Relaxed structures from a DFT study of SF6 adsorbed on bare amorphous InGaZnO4

They can include metastable forms and reference structures, such as a clean host or a free molecule. Learned potentials proposed many of the starting structures, and made any amorphous part.

A slab (F6Ga12H6In12O51SZn12), relaxed in r2SCAN+rVV10 with the first 49 atoms held:
100
Lattice="10.829 0 0 0.3179 10.7511 0 0 0 32" pbc="T T F"
H 6.159 1.301 5.038
H 9.985 6.903 5
O 6.706 1.677 5.732
H 1.831 8.44 5.737
O 10.09 6.826 5.95
H 6.772 5.285 6.134
O 8.868 9.608 6.05
O 2.513 8.651 6.381
H 3.297 10.146 6.561
Zn 3.717 7.121 6.902
Zn 6.086 3.032 7.03
O 6.423 4.947 6.963
O 2.601 5.678 7.016
In 7.698 0.346 7.124
Zn 0.766 6.134 7.088
Ga 9.493 8.29 7.071
O 3.888 10.652 7.162
O 5.386 7.717 7.442
O 4.489 2.702 8.114
O 0.259 7.92 8.051
O 1.716 3.176 8.243
Zn 1.709 9.127 8.236
Ga 4.83 9.322 8.173
O 7.258 2.042 8.269
In 2.622 1.39 8.402
H 9.552 5.044 8.396
O 10.501 5.272 8.447
O 8.415 7.617 8.45
O 6.345 10.305 8.376
In 3.377 4.463 8.578
In 6.727 6.307 8.645
O 9.246 10.389 8.787
O 0.994 0.127 8.881
O 3.435 8.629 9.243
In 5.629 1.426 9.6
O 8.09 4.944 9.619
O 4.987 5.459 9.582
Ga 10.218 0.599 9.681
O 9.913 2.411 9.734
Zn 8.079 2.971 9.749
In 10.23 7.105 9.838
In 7.68 9.351 9.783
In 0.573 3.853 9.89
O 3.678 0.929 10.12
O 2.184 5.177 10.183
Zn 4.381 7.154 10.381
O 6.287 7.765 10.385
O 6.467 2.804 10.964
Zn 2.419 8.977 10.968
O 6.564 0.066 11.004
O 0.615 8.41 10.985
O 10.431 5.526 11.191
O 8.835 8.294 11.178
Zn 5.692 4.553 11.289
O 1.506 2.466 11.4
Ga 8.695 5.004 11.421
O 9.992 0.287 11.533
Ga 2.921 1.266 11.799
O 3.234 7.312 11.918
Ga 7.113 7.514 12.121
Ga 10.217 9.245 12.073
In 2.369 5.392 12.226
O 7.148 5.662 12.16
O 9.021 3.418 12.296
O 2.879 10.255 12.288
In 10.663 2.05 12.619
O 4.26 4.571 12.603
In 6.388 1.171 12.675
O 4.349 1.688 12.896
O 5.785 8.384 13.248
Zn 3.893 8.481 13.354
O 8.352 7.822 13.551
O 1.208 4.701 13.804
O 6.539 2.889 13.931
Ga 4.699 3.291 13.852
O 10.681 9.581 13.863
O 1.392 1.502 13.981
Ga 8.277 3.385 14.026
Zn 1.88 10.406 13.999
O 7.464 10.625 14.221
Zn 9.02 0.114 14.449
O 9.396 1.948 14.372
Ga 7.037 8.873 14.533
O 2.516 8.739 14.673
O 8.854 4.945 14.832
Zn 0.828 8.047 14.838
Ga 8.596 6.803 15.091
In 1.953 3.072 15.213
Ga 10.746 5.027 15.162
O 3.901 3.329 15.437
O 10.45 6.834 15.477
O 7.421 7.854 15.995
O 0.485 3.83 16.349
F 0.368 0.429 16.587
F 9.399 10.486 16.806
F 11.089 9.156 17.393
S 10.656 10.624 17.801
F 9.892 1.322 18.149
F 1.065 10.738 18.743
F 9.784 10.045 18.956

A slab (F6Ga12H6In12O51SZn12), relaxed in r2SCAN+rVV10 with the first 49 atoms held:
100
Lattice="10.829 0 0 0.3179 10.7511 0 0 0 32" pbc="T T F"
H 6.159 1.301 5.038
H 9.985 6.903 5
O 6.706 1.677 5.732
H 1.831 8.44 5.737
O 10.09 6.826 5.95
H 6.772 5.285 6.134
O 8.868 9.608 6.05
O 2.513 8.651 6.381
H 3.297 10.146 6.561
Zn 3.717 7.121 6.902
Zn 6.086 3.032 7.03
O 6.423 4.947 6.963
O 2.601 5.678 7.016
In 7.698 0.346 7.124
Zn 0.766 6.134 7.088
Ga 9.493 8.29 7.071
O 3.888 10.652 7.162
O 5.386 7.717 7.442
O 4.489 2.702 8.114
O 0.259 7.92 8.051
O 1.716 3.176 8.243
Zn 1.709 9.127 8.236
Ga 4.83 9.322 8.173
O 7.258 2.042 8.269
In 2.622 1.39 8.402
H 9.552 5.044 8.396
O 10.501 5.272 8.447
O 8.415 7.617 8.45
O 6.345 10.305 8.376
In 3.377 4.463 8.578
In 6.727 6.307 8.645
O 9.246 10.389 8.787
O 0.994 0.127 8.881
O 3.435 8.629 9.243
In 5.629 1.426 9.6
O 8.09 4.944 9.619
O 4.987 5.459 9.582
Ga 10.218 0.599 9.681
O 9.913 2.411 9.734
Zn 8.079 2.971 9.749
In 10.23 7.105 9.838
In 7.68 9.351 9.783
In 0.573 3.853 9.89
O 3.678 0.929 10.12
O 2.184 5.177 10.183
Zn 4.381 7.154 10.381
O 6.287 7.765 10.385
O 6.467 2.804 10.964
Zn 2.419 8.977 10.968
O 6.564 0.067 11.004
O 0.615 8.409 10.985
O 10.431 5.526 11.191
O 8.835 8.293 11.178
Zn 5.692 4.553 11.289
O 1.506 2.468 11.401
Ga 8.695 5.004 11.42
O 9.992 0.287 11.533
Ga 2.921 1.267 11.798
O 3.233 7.312 11.918
Ga 7.114 7.515 12.12
Ga 10.217 9.245 12.073
In 2.368 5.392 12.226
O 7.149 5.662 12.16
O 9.021 3.418 12.297
O 2.877 10.257 12.287
In 10.663 2.05 12.619
O 4.261 4.571 12.603
In 6.388 1.172 12.675
O 4.349 1.688 12.897
O 5.784 8.383 13.247
Zn 3.892 8.477 13.356
O 8.351 7.824 13.552
O 1.208 4.706 13.807
O 6.539 2.89 13.931
Ga 4.699 3.29 13.852
O 10.681 9.582 13.862
O 1.393 1.504 13.981
Ga 8.277 3.386 14.026
Zn 1.881 10.407 13.996
O 7.461 10.625 14.223
Zn 9.017 0.113 14.449
O 9.394 1.947 14.372
Ga 7.034 8.873 14.533
O 2.515 8.739 14.672
O 8.854 4.946 14.832
Zn 0.825 8.05 14.839
Ga 8.593 6.804 15.092
In 1.953 3.075 15.212
Ga 10.746 5.031 15.164
O 3.901 3.329 15.437
O 10.447 6.838 15.481
O 7.414 7.851 15.995
O 0.485 3.833 16.35
F 0.357 0.478 16.569
F 9.438 10.4 16.789
F 0.381 9.201 17.419
S 10.676 10.645 17.789
F 9.812 1.316 18.101
F 0.749 0.113 18.737
F 9.835 10.034 18.951

A slab (F6Ga12H6In12O51SZn12), relaxed in r2SCAN+rVV10 with the first 49 atoms held:
100
Lattice="10.829 0 0 0.3179 10.7511 0 0 0 32" pbc="T T F"
H 6.159 1.301 5.038
H 9.985 6.903 5
O 6.706 1.677 5.732
H 1.831 8.44 5.737
O 10.09 6.826 5.95
H 6.772 5.285 6.134
O 8.868 9.608 6.05
O 2.513 8.651 6.381
H 3.297 10.146 6.561
Zn 3.717 7.121 6.902
Zn 6.086 3.032 7.03
O 6.423 4.947 6.963
O 2.601 5.678 7.016
In 7.698 0.346 7.124
Zn 0.766 6.134 7.088
Ga 9.493 8.29 7.071
O 3.888 10.652 7.162
O 5.386 7.717 7.442
O 4.489 2.702 8.114
O 0.259 7.92 8.051
O 1.716 3.176 8.243
Zn 1.709 9.127 8.236
Ga 4.83 9.322 8.173
O 7.258 2.042 8.269
In 2.622 1.39 8.402
H 9.552 5.044 8.396
O 10.501 5.272 8.447
O 8.415 7.617 8.45
O 6.345 10.305 8.376
In 3.377 4.463 8.578
In 6.727 6.307 8.645
O 9.246 10.389 8.787
O 0.994 0.127 8.881
O 3.435 8.629 9.243
In 5.629 1.426 9.6
O 8.09 4.944 9.619
O 4.987 5.459 9.582
Ga 10.218 0.599 9.681
O 9.913 2.411 9.734
Zn 8.079 2.971 9.749
In 10.23 7.105 9.838
In 7.68 9.351 9.783
In 0.573 3.853 9.89
O 3.678 0.929 10.12
O 2.184 5.177 10.183
Zn 4.381 7.154 10.381
O 6.287 7.765 10.385
O 6.467 2.804 10.964
Zn 2.419 8.977 10.968
O 6.564 0.067 11.004
O 0.615 8.409 10.985
O 10.431 5.526 11.191
O 8.835 8.293 11.178
Zn 5.692 4.553 11.289
O 1.506 2.468 11.401
Ga 8.695 5.004 11.42
O 9.992 0.287 11.533
Ga 2.921 1.267 11.798
O 3.233 7.312 11.918
Ga 7.113 7.514 12.12
Ga 10.217 9.245 12.073
In 2.368 5.392 12.226
O 7.149 5.662 12.16
O 9.021 3.418 12.296
O 2.877 10.257 12.287
In 10.663 2.05 12.619
O 4.26 4.571 12.603
In 6.388 1.172 12.675
O 4.349 1.688 12.897
O 5.784 8.383 13.247
Zn 3.892 8.477 13.356
O 8.351 7.823 13.552
O 1.208 4.705 13.806
O 6.539 2.89 13.931
Ga 4.699 3.29 13.852
O 10.681 9.582 13.862
O 1.392 1.503 13.982
Ga 8.277 3.386 14.026
Zn 1.881 10.407 13.996
O 7.461 10.625 14.222
Zn 9.017 0.113 14.448
O 9.394 1.947 14.371
Ga 7.034 8.873 14.533
O 2.515 8.738 14.672
O 8.854 4.945 14.832
Zn 0.825 8.049 14.838
Ga 8.593 6.803 15.092
In 1.953 3.074 15.213
Ga 10.745 5.03 15.163
O 3.901 3.329 15.437
O 10.447 6.837 15.48
O 7.415 7.852 15.995
O 0.484 3.833 16.35
F 0.355 0.465 16.573
F 9.422 10.424 16.794
F 0.344 9.185 17.404
S 10.668 10.636 17.791
F 9.833 1.315 18.119
F 0.749 0.072 18.735
F 9.821 10.03 18.951

A slab (F6Ga12H6In12O51SZn12), relaxed in r2SCAN+rVV10 with the first 49 atoms held:
100
Lattice="10.829 0 0 0.3179 10.7511 0 0 0 32" pbc="T T F"
H 6.159 1.301 5.038
H 9.985 6.903 5
O 6.706 1.677 5.732
H 1.831 8.44 5.737
O 10.09 6.826 5.95
H 6.772 5.285 6.134
O 8.868 9.608 6.05
O 2.513 8.651 6.381
H 3.297 10.146 6.561
Zn 3.717 7.121 6.902
Zn 6.086 3.032 7.03
O 6.423 4.947 6.963
O 2.601 5.678 7.016
In 7.698 0.346 7.124
Zn 0.766 6.134 7.088
Ga 9.493 8.29 7.071
O 3.888 10.652 7.162
O 5.386 7.717 7.442
O 4.489 2.702 8.114
O 0.259 7.92 8.051
O 1.716 3.176 8.243
Zn 1.709 9.127 8.236
Ga 4.83 9.322 8.173
O 7.258 2.042 8.269
In 2.622 1.39 8.402
H 9.552 5.044 8.396
O 10.501 5.272 8.447
O 8.415 7.617 8.45
O 6.345 10.305 8.376
In 3.377 4.463 8.578
In 6.727 6.307 8.645
O 9.246 10.389 8.787
O 0.994 0.127 8.881
O 3.435 8.629 9.243
In 5.629 1.426 9.6
O 8.09 4.944 9.619
O 4.987 5.459 9.582
Ga 10.218 0.599 9.681
O 9.913 2.411 9.734
Zn 8.079 2.971 9.749
In 10.23 7.105 9.838
In 7.68 9.351 9.783
In 0.573 3.853 9.89
O 3.678 0.929 10.12
O 2.184 5.177 10.183
Zn 4.381 7.154 10.381
O 6.287 7.765 10.385
O 6.467 2.804 10.964
Zn 2.419 8.977 10.968
O 6.564 0.067 11.004
O 0.615 8.41 10.985
O 10.431 5.526 11.191
O 8.835 8.293 11.178
Zn 5.692 4.553 11.289
O 1.506 2.468 11.401
Ga 8.695 5.004 11.42
O 9.992 0.287 11.533
Ga 2.921 1.267 11.798
O 3.233 7.312 11.918
Ga 7.113 7.514 12.12
Ga 10.217 9.245 12.073
In 2.368 5.392 12.226
O 7.149 5.662 12.16
O 9.021 3.419 12.296
O 2.877 10.257 12.287
In 10.662 2.05 12.619
O 4.26 4.571 12.603
In 6.388 1.172 12.675
O 4.349 1.688 12.897
O 5.783 8.383 13.247
Zn 3.891 8.477 13.356
O 8.351 7.824 13.552
O 1.208 4.706 13.807
O 6.539 2.89 13.931
Ga 4.698 3.291 13.852
O 10.681 9.582 13.862
O 1.392 1.504 13.982
Ga 8.277 3.386 14.026
Zn 1.88 10.407 13.996
O 7.461 10.625 14.222
Zn 9.017 0.114 14.448
O 9.393 1.947 14.371
Ga 7.033 8.873 14.533
O 2.514 8.739 14.672
O 8.854 4.946 14.832
Zn 0.825 8.05 14.839
Ga 8.593 6.804 15.092
In 1.952 3.075 15.213
Ga 10.745 5.031 15.164
O 3.9 3.329 15.437
O 10.447 6.838 15.481
O 7.414 7.852 15.995
O 0.484 3.833 16.35
F 0.347 0.474 16.57
F 9.417 10.426 16.793
F 0.343 9.198 17.414
S 10.661 10.649 17.791
F 9.819 1.328 18.109
F 0.739 0.096 18.736
F 9.814 10.047 18.953
